Relaxed structures: F-43m CdTe(111)B on Fm-3m HfO2(111)

4 cells of CdTe(111)B on 7 of HfO2(111), with [1-10] along [2-31]; the film is strained by +2.1% and +2.1% in the plane and −1.7% along its normal. The learned potential PET-MAD placed the film on the substrate, for up to three pairs of terminations. DFT then relaxed up to 6 Å on each side of the interface, with the rest of the substrate held and the rest of the film rigid, and the same atoms of each slab alone.

The strained slab of F-43m CdTe(111)B alone (24 Cd and 24 Te atoms), relaxed in r2SCAN+rVV10:
48
Lattice="-1.7812 9.2553 0 -7.1247 -6.1702 0 0 0 33.6" pbc="T T F"
Cd -3.786 -1.519 7.025
Te -2.006 3.615 7.771
Te -4.642 -4 8.004
Te -1.21 -1.029 8.006
Te -5.505 0.456 8.014
Cd -7.345 2.598 8.723
Cd -6.661 -2.076 8.989
Cd -2.829 1.239 8.989
Cd -3.644 5.526 8.987
Te -7.349 2.591 11.588
Te -6.46 -2.037 11.791
Te -2.893 1.053 11.792
Te -3.784 5.675 11.789
Cd -7.347 -4.604 12.597
Cd -3.785 -1.519 12.597
Cd -8.238 0.023 12.597
Cd -4.675 3.108 12.597
Te -7.345 -4.603 15.43
Te -3.783 -1.518 15.43
Te -8.236 0.024 15.43
Te -4.674 3.109 15.43
Cd -5.566 0.538 16.299
Cd -2.004 3.623 16.299
Cd -6.457 5.165 16.299
Cd -2.894 8.25 16.299
Te -5.564 0.538 19.132
Te -2.002 3.624 19.132
Te -6.455 5.166 19.132
Te -2.893 8.251 19.132
Cd -6.456 -2.033 20.002
Cd -2.894 1.052 20.002
Cd -7.347 2.594 20.002
Cd -3.785 5.679 20.002
Te -6.455 -2.033 22.835
Te -2.892 1.053 22.835
Te -7.345 2.595 22.835
Te -3.783 5.68 22.835
Cd -7.345 -4.604 23.676
Cd -3.791 -1.509 23.734
Cd -8.221 0.027 23.735
Cd -4.678 3.095 23.735
Te -7.344 -4.596 26.535
Te -3.942 -1.323 26.566
Te -7.997 0.081 26.567
Te -4.749 2.89 26.565
Cd -2.136 3.787 26.57
Cd -6.247 5.213 26.567
Cd -2.963 8.062 26.575

The interface (24 Cd, 49 Hf, 98 O and 24 Te atoms), relaxed in r2SCAN+rVV10:
195
Lattice="-1.7812 9.2553 0 -7.1247 -6.1702 0 0 0 57.6" pbc="T T F"
O -7.123 -4.114 6.963
O -5.342 -1.029 6.963
O -1.779 -1.029 6.963
O -7.123 2.056 6.963
O -3.56 2.056 6.963
O -5.342 5.142 6.963
O -1.779 5.141 6.963
Hf -5.346 -3.091 7.762
Hf -7.128 -0.006 7.762
Hf -3.565 -0.006 7.762
Hf -5.346 3.079 7.762
Hf -1.784 3.079 7.762
Hf -3.565 6.164 7.762
Hf -1.784 9.249 7.762
O -7.124 -2.058 8.495
O -3.561 -2.058 8.495
O -5.343 1.027 8.495
O -1.78 1.027 8.495
O -7.124 4.112 8.495
O -3.561 4.112 8.495
O -1.78 7.197 8.495
O -5.343 -3.087 9.896
O -7.125 -0.002 9.896
O -3.562 -0.002 9.896
O -5.343 3.083 9.896
O -1.781 3.083 9.896
O -3.562 6.168 9.896
O -1.781 9.254 9.896
Hf -7.131 -2.059 10.638
Hf -3.568 -2.059 10.638
Hf -5.35 1.026 10.638
Hf -1.787 1.026 10.638
Hf -7.131 4.111 10.638
Hf -3.568 4.111 10.638
Hf -1.787 7.197 10.638
O -7.125 -4.115 11.366
O -5.344 -1.03 11.366
O -1.781 -1.03 11.366
O -7.125 2.055 11.366
O -3.563 2.055 11.366
O -5.344 5.14 11.366
O -1.782 5.14 11.366
O -7.125 -2.057 12.833
O -3.562 -2.057 12.833
O -5.343 1.028 12.833
O -1.781 1.028 12.833
O -7.125 4.114 12.833
O -3.562 4.114 12.833
O -1.781 7.199 12.833
Hf -7.125 -4.114 13.56
Hf -5.343 -1.028 13.56
Hf -1.781 -1.028 13.56
Hf -7.125 2.057 13.56
Hf -3.562 2.057 13.56
Hf -5.343 5.142 13.56
Hf -1.781 5.142 13.56
O -5.343 -3.085 14.287
O -7.125 0 14.287
O -3.562 0 14.287
O 0 0 14.287
O -5.343 3.085 14.287
O -1.781 3.085 14.287
O -3.562 6.17 14.287
O -7.125 -4.114 15.742
O -5.343 -1.028 15.742
O -1.781 -1.028 15.742
O -7.125 2.057 15.742
O -3.562 2.057 15.742
O -5.343 5.142 15.742
O -1.781 5.142 15.742
Hf -5.343 -3.085 16.469
Hf -7.125 0 16.469
Hf -3.562 0 16.469
Hf 0 0 16.469
Hf -5.343 3.085 16.469
Hf -1.781 3.085 16.469
Hf -3.562 6.17 16.469
O -7.125 -2.057 17.196
O -3.562 -2.057 17.196
O -5.343 1.028 17.196
O -1.781 1.028 17.196
O -7.125 4.114 17.196
O -3.562 4.114 17.196
O -1.781 7.199 17.196
O -5.343 -3.085 18.651
O -7.125 0 18.651
O -3.562 0 18.651
O 0 0 18.651
O -5.343 3.085 18.651
O -1.781 3.085 18.651
O -3.562 6.17 18.651
Hf -7.125 -2.057 19.378
Hf -3.562 -2.057 19.378
Hf -5.343 1.028 19.378
Hf -1.781 1.028 19.378
Hf -7.125 4.114 19.378
Hf -3.562 4.114 19.378
Hf -1.781 7.199 19.378
O -7.125 -4.114 20.105
O -5.343 -1.028 20.105
O -1.781 -1.028 20.105
O -7.125 2.057 20.105
O -3.562 2.057 20.105
O -5.343 5.142 20.105
O -1.781 5.142 20.105
O -7.126 -2.057 21.577
O -3.561 -2.061 21.569
O -5.344 1.029 21.575
O -1.783 1.028 21.569
O -7.123 4.112 21.578
O -3.563 4.114 21.578
O -1.78 7.198 21.571
Hf -7.124 -4.116 22.301
Hf -5.34 -1.028 22.303
Hf -1.783 -1.028 22.312
Hf -3.562 2.046 22.306
Hf -7.132 2.058 22.305
Hf -5.338 5.146 22.306
Hf -1.784 5.141 22.302
O -5.335 -3.08 23.038
O -7.128 0.004 23.04
O -3.56 -0.014 23.043
O -0.014 0 23.043
O -5.342 3.082 23.047
O -1.784 3.074 23.038
O -3.556 6.18 23.047
O -7.108 -4.113 24.433
O -5.35 -1.019 24.443
O -3.563 2.028 24.446
O -7.145 2.067 24.443
O -5.329 5.149 24.444
O -1.783 5.126 24.434
O -1.785 -1.026 24.466
Hf -5.337 -3.085 25.167
Hf -7.132 0.001 25.166
Hf -3.572 -0.01 25.199
Hf -0.002 0.013 25.189
Hf -5.345 3.081 25.167
Hf -1.781 3.076 25.164
Hf -3.553 6.165 25.191
O -3.545 4.069 25.943
O -7.127 -2.062 25.979
O -3.583 -2.038 25.96
O -5.389 1.038 25.951
O -1.74 1.039 25.96
O -7.101 4.143 25.955
O -1.796 7.16 25.953
Te -3.519 0.795 28.802
Te -8.099 2.505 28.813
Te -4.362 5.662 28.817
Cd -6.037 1.022 29.92
Cd -3.277 3.345 29.861
Cd -6.675 4.598 29.906
Cd -1.748 -1.121 29.987
Te -2.646 3.462 32.628
Te -5.326 -4.204 32.662
Te -6.249 0.386 32.66
Te -1.766 -1.143 32.783
Cd -4.441 -1.643 33.544
Cd -0.865 1.422 33.543
Cd -1.794 6.028 33.542
Cd -5.33 2.962 33.554
Te -4.438 -1.651 36.375
Te -0.876 1.434 36.375
Te -5.329 2.977 36.375
Te -1.766 6.062 36.375
Cd -7.11 -2.167 37.245
Cd -3.548 0.918 37.245
Cd -8.001 2.461 37.245
Cd -4.438 5.546 37.245
Te -7.11 -2.165 40.077
Te -3.547 0.92 40.077
Te -8.001 2.463 40.077
Te -4.438 5.548 40.077
Cd -5.329 -4.223 40.947
Cd -1.766 -1.138 40.947
Cd -6.219 0.404 40.947
Cd -2.657 3.489 40.947
Te -5.329 -4.222 43.78
Te -1.766 -1.137 43.78
Te -6.219 0.406 43.78
Te -2.657 3.491 43.78
Cd -4.438 -1.653 44.65
Cd -0.876 1.433 44.65
Cd -5.329 2.975 44.65
Cd -1.766 6.06 44.65
Te -0.712 1.161 47.352
Te -5.113 2.948 47.492
Te -1.781 5.89 47.516
Cd -7.773 2.247 47.584
Te -4.672 -1.474 47.746
Cd -4.608 5.719 47.774
Cd -7.557 -2.552 48.771
Cd -3.239 0.94 48.757
Te -2.207 2.644 50.705

The strained slab of F-43m CdTe(111)B alone (24 Cd and 24 Te atoms), relaxed in r2SCAN+rVV10:
48
Lattice="-1.7812 9.2553 0 -7.1247 -6.1702 0 0 0 35.84" pbc="T T F"
Te -3.499 0.836 6.946
Te -8.062 2.414 6.945
Te -4.409 5.586 6.947
Cd -1.76 -1.167 8.078
Cd -6.003 0.981 8.122
Cd -3.289 3.337 8.117
Cd -6.68 4.511 8.114
Te -5.337 -4.248 10.861
Te -1.764 -1.173 10.903
Te -6.223 0.35 10.864
Te -2.64 3.457 10.864
Cd -4.415 -1.689 11.737
Cd -0.881 1.376 11.736
Cd -1.78 6.038 11.736
Cd -5.329 2.935 11.753
Te -4.434 -1.699 14.571
Te -0.871 1.386 14.571
Te -5.324 2.929 14.571
Te -1.762 6.014 14.571
Cd -7.105 -2.215 15.441
Cd -3.543 0.87 15.441
Cd -7.996 2.412 15.441
Cd -4.434 5.498 15.441
Te -7.105 -2.213 18.273
Te -3.543 0.872 18.273
Te -7.996 2.414 18.273
Te -4.434 5.499 18.273
Cd -5.324 -4.272 19.143
Cd -1.762 -1.187 19.143
Cd -6.215 0.356 19.143
Cd -2.652 3.441 19.143
Te -5.324 -4.27 21.976
Te -1.762 -1.185 21.976
Te -6.215 0.358 21.976
Te -2.652 3.443 21.976
Cd -4.434 -1.701 22.846
Cd -0.871 1.384 22.846
Cd -5.324 2.927 22.846
Cd -1.762 6.012 22.846
Te -0.707 1.113 25.548
Te -5.109 2.899 25.688
Te -1.776 5.842 25.712
Cd -7.769 2.199 25.78
Te -4.668 -1.523 25.942
Cd -4.603 5.67 25.97
Cd -7.552 -2.601 26.968
Cd -3.234 0.891 26.953
Te -2.202 2.596 28.901
